Relaxed structures: Fm-3m TiN(100) on Fm-3m HfO2(111)

6 cells of TiN(100) on 5 of HfO2(111), with [01-1] along [1-21]; the film is strained by +3.1% and −0.8% in the plane and −0.2% along its normal. The learned potential PET-MAD placed the film on the substrate, for up to three pairs of terminations. DFT then relaxed up to 6 Å on each side of the interface, with the rest of the substrate held and the rest of the film rigid, and the same atoms of each slab alone.

The interface (35 Hf, 36 N, 70 O and 36 Ti atoms), relaxed in r2SCAN+rVV10:
177
Lattice="0 6.1702 0 -8.9059 -3.0851 0 0 0 44.8" pbc="T T F"
O -8.904 -1.029 6.534
O -5.342 -1.029 6.534
O -7.123 2.056 6.534
O -3.56 2.056 6.534
O -1.779 5.142 6.534
Hf -7.128 -0.006 7.333
Hf -3.565 -0.006 7.333
Hf -5.346 3.079 7.333
Hf -1.784 3.079 7.333
Hf -0.003 6.164 7.333
O -7.124 -2.058 8.065
O -8.905 1.027 8.065
O -5.343 1.027 8.065
O -1.78 1.027 8.065
O -3.561 4.112 8.065
O -7.125 -0.002 9.467
O -3.562 -0.002 9.467
O -5.343 3.083 9.467
O -1.781 3.083 9.467
O 0 6.168 9.467
Hf -7.131 -2.059 10.209
Hf -5.35 1.026 10.209
Hf -1.787 1.026 10.209
Hf -3.569 4.111 10.209
Hf -0.006 4.111 10.209
O -5.344 -1.03 10.937
O -7.125 2.055 10.937
O -3.563 2.055 10.937
O 0 2.055 10.937
O -1.782 5.14 10.937
O -7.125 -2.057 12.404
O -5.343 1.028 12.404
O -1.781 1.028 12.404
O -3.562 4.114 12.404
O 0 4.114 12.404
Hf -5.343 -1.028 13.131
Hf -7.125 2.057 13.131
Hf -3.562 2.057 13.131
Hf 0 2.057 13.131
Hf -1.781 5.142 13.131
O -7.125 0 13.858
O -3.562 0 13.858
O 0 0 13.858
O -5.343 3.085 13.858
O -1.781 3.085 13.858
O -5.343 -1.028 15.313
O -7.125 2.057 15.313
O -3.562 2.057 15.313
O 0 2.057 15.313
O -1.781 5.142 15.313
Hf -7.125 0 16.04
Hf -3.562 0 16.04
Hf 0 0 16.04
Hf -5.343 3.085 16.04
Hf -1.781 3.085 16.04
O -7.125 -2.057 16.767
O -5.343 1.028 16.767
O -1.781 1.028 16.767
O -3.562 4.114 16.767
O 0 4.114 16.767
O -7.125 0 18.221
O -3.562 0 18.221
O 0 0 18.221
O -5.343 3.085 18.221
O -1.781 3.085 18.221
Hf -7.125 -2.057 18.948
Hf -5.343 1.028 18.948
Hf -1.781 1.028 18.948
Hf -3.562 4.114 18.948
Hf 0 4.114 18.948
O -5.343 -1.028 19.676
O -7.125 2.057 19.676
O -3.562 2.057 19.676
O 0 2.057 19.676
O -1.781 5.142 19.676
O -7.136 -2.075 21.11
O -5.385 1.026 21.146
O -1.793 1.068 21.185
O -0.07 4.157 21.167
O -3.142 3.868 21.286
Hf -8.87 -0.982 21.836
Hf -3.647 1.965 21.847
Hf -7.136 2.062 21.917
Hf -1.762 5.256 21.894
Hf -5.518 -0.99 21.983
O -3.654 -0.134 22.511
O -5.3 3.11 22.511
O -7.197 -0.003 22.601
O -8.835 -2.985 22.662
O -1.075 2.764 23.339
O -3.501 1.948 23.913
O -7.036 2.239 24.038
O -1.775 5.353 23.997
O -5.414 -1.076 24.052
Hf -3.634 -0.15 24.714
Hf -8.858 2.71 24.733
Hf -5.169 2.946 24.701
Hf -1.699 2.734 25.299
O -8.755 -1.663 25.53
Hf -7.005 -0.344 25.635
O -3.328 4.042 25.558
O -8.815 0.919 25.678
O -5.391 1.023 25.66
O -2.51 0.99 25.908
O -6.154 4.028 26.023
N -7.252 -0.387 27.695
N -1.367 2.69 27.683
N -1.338 -0.46 27.834
Ti -8.788 -2.006 27.899
N -4.307 -0.451 27.859
Ti -2.786 1.063 27.916
Ti -8.796 1.193 27.899
Ti -5.681 1.153 27.927
N -7.3 2.612 27.874
N -4.304 2.65 27.88
Ti -2.908 4.207 27.92
Ti -5.8 4.105 27.961
N -8.759 -1.968 29.918
Ti -7.267 -0.435 29.91
N -8.775 1.092 29.915
N -5.796 1.093 29.948
N -2.823 1.097 29.95
Ti -1.367 2.629 29.918
N -2.826 4.187 29.93
N -5.79 -1.982 29.971
Ti -4.286 -0.426 29.97
Ti -1.31 -0.426 29.954
Ti -7.295 2.638 29.963
Ti -4.335 2.625 29.979
Ti -8.774 -1.977 32.002
Ti -5.815 -1.988 32.025
N -7.281 -0.442 32.042
Ti -8.757 1.093 32.01
Ti -5.784 1.097 32.023
Ti -2.815 1.102 32.02
N -1.34 2.65 32.044
Ti -2.825 4.183 32.018
N -4.31 -0.45 32.07
N -1.344 -0.449 32.061
N -7.282 2.641 32.065
N -4.307 2.646 32.075
N -8.763 -1.986 34.125
N -5.794 -1.986 34.125
N -8.763 1.099 34.125
N -5.794 1.099 34.125
N -2.826 1.099 34.125
N -2.826 4.184 34.125
Ti -7.281 -0.442 34.152
Ti -4.312 -0.442 34.152
Ti -1.344 -0.442 34.152
Ti -7.281 2.643 34.152
Ti -4.312 2.643 34.152
Ti -1.344 2.643 34.152
Ti -8.764 -1.987 36.226
Ti -5.796 -1.987 36.226
N -7.278 -0.444 36.245
N -4.31 -0.444 36.245
N -1.341 -0.444 36.245
Ti -8.764 1.098 36.226
Ti -5.796 1.098 36.226
Ti -2.827 1.098 36.226
N -7.278 2.641 36.245
N -4.31 2.641 36.245
N -1.341 2.641 36.245
Ti -2.827 4.183 36.226
Ti -7.278 -0.445 38.215
Ti -4.31 -0.445 38.215
Ti -1.341 -0.445 38.215
Ti -7.278 2.64 38.215
Ti -4.31 2.64 38.215
Ti -1.341 2.64 38.215
N -8.761 -1.985 38.384
N -5.793 -1.985 38.384
N -8.761 1.1 38.384
N -5.793 1.1 38.384
N -2.824 1.1 38.384
N -2.824 4.185 38.384

The strained slab of Fm-3m TiN(100) alone (36 N and 36 Ti atoms), relaxed in r2SCAN+rVV10:
72
Lattice="0 6.1702 0 -8.9059 -3.0851 0 0 0 24" pbc="T T F"
N -7.419 -0.312 6.713
N -4.45 -0.312 6.713
N -1.481 -0.312 6.713
N -7.419 2.773 6.713
N -4.45 2.773 6.713
N -1.481 2.773 6.713
Ti -8.903 -1.855 6.874
Ti -5.934 -1.855 6.874
Ti -8.903 1.23 6.874
Ti -5.934 1.23 6.874
Ti -2.966 1.23 6.874
Ti -2.966 4.315 6.874
N -8.903 -1.855 8.84
N -5.934 -1.855 8.84
N -8.903 1.23 8.84
N -5.934 1.23 8.84
N -2.966 1.23 8.84
N -2.966 4.316 8.84
Ti -7.419 -0.312 8.882
Ti -4.45 -0.312 8.882
Ti -1.481 -0.312 8.881
Ti -7.419 2.773 8.882
Ti -4.45 2.773 8.882
Ti -1.481 2.773 8.882
Ti -8.903 -1.855 10.932
Ti -5.934 -1.855 10.932
Ti -8.903 1.23 10.932
Ti -5.934 1.23 10.932
Ti -2.966 1.23 10.932
Ti -2.966 4.316 10.932
N -7.419 -0.312 10.977
N -4.45 -0.312 10.977
N -1.481 -0.312 10.977
N -7.419 2.773 10.977
N -4.45 2.773 10.977
N -1.481 2.773 10.977
N -8.902 -1.855 13.037
N -5.933 -1.855 13.037
N -8.902 1.23 13.037
N -5.933 1.23 13.037
N -2.965 1.23 13.037
N -2.965 4.315 13.037
Ti -7.42 -0.311 13.064
Ti -4.451 -0.311 13.064
Ti -1.483 -0.311 13.064
Ti -7.42 2.774 13.064
Ti -4.451 2.774 13.064
Ti -1.483 2.774 13.064
Ti -8.903 -1.856 15.138
Ti -5.935 -1.856 15.138
Ti -8.903 1.229 15.138
Ti -5.935 1.229 15.138
Ti -2.966 1.229 15.138
Ti -2.966 4.314 15.138
N -7.417 -0.313 15.157
N -4.449 -0.313 15.157
N -1.48 -0.313 15.157
N -7.417 2.772 15.157
N -4.449 2.772 15.157
N -1.48 2.772 15.157
Ti -7.417 -0.314 17.127
Ti -4.449 -0.314 17.127
Ti -1.48 -0.314 17.127
Ti -7.417 2.771 17.127
Ti -4.449 2.771 17.127
Ti -1.48 2.771 17.127
N -8.9 -1.854 17.296
N -5.931 -1.854 17.296
N -8.9 1.231 17.296
N -5.931 1.231 17.296
N -2.963 1.231 17.296
N -2.963 4.316 17.296
